Relaxed crystal structures

RbGe3NbO9 (P-6c2), relaxed in HSE06:
{"group": "P-6c2", "cell": {"a": 7.1, "c": 10.202}, "sites": [["Rb", "2a", 0, 0, 0], ["Ge", "6k", 0.4565, 0.0442, 0.25], ["Nb", "2c", "1/3", "2/3", 0], ["O", "6k", 0.405, 0.2624, 0.25], ["O", "12l", 0.1061, 0.4402, 0.1106]]}
